Relaxed surfaces of VOCl (Pmmn)

Miller indices refer to the conventional cell with roughly a = 3.3 Å, b = 3.8 Å, c = 8.2 Å. A slab's termination, or an adsorbate's site, needn't be the most stable one. Unless it was free, the lattice is the bulk crystal's, which may come from another functional.

A (001) slab (8 Cl, 8 O and 8 V atoms), relaxed in r2SCAN:
24
Lattice="4.9805 0 0 -0.6385 4.9838 0 0 0 28.0112" pbc="T T F"
Cl 1.245 0 7.28
Cl 3.416 2.492 7.28
V 2.331 1.246 8.979
V -0.479 3.738 8.979
O 3.735 0 9.529
O 0.926 2.492 9.529
O 1.245 0 10.268
O 3.416 2.492 10.268
V -0.16 1.246 10.818
V 2.011 3.738 10.818
Cl 3.735 0 12.517
Cl 0.926 2.492 12.517
Cl 1.245 0 15.494
Cl 3.416 2.492 15.494
V 2.331 1.246 17.193
V -0.479 3.738 17.193
O 3.735 0 17.744
O 0.926 2.492 17.744
O 1.245 0 18.482
O 3.416 2.492 18.482
V -0.16 1.246 19.032
V 2.011 3.738 19.032
Cl 3.735 0 20.731
Cl 0.926 2.492 20.731
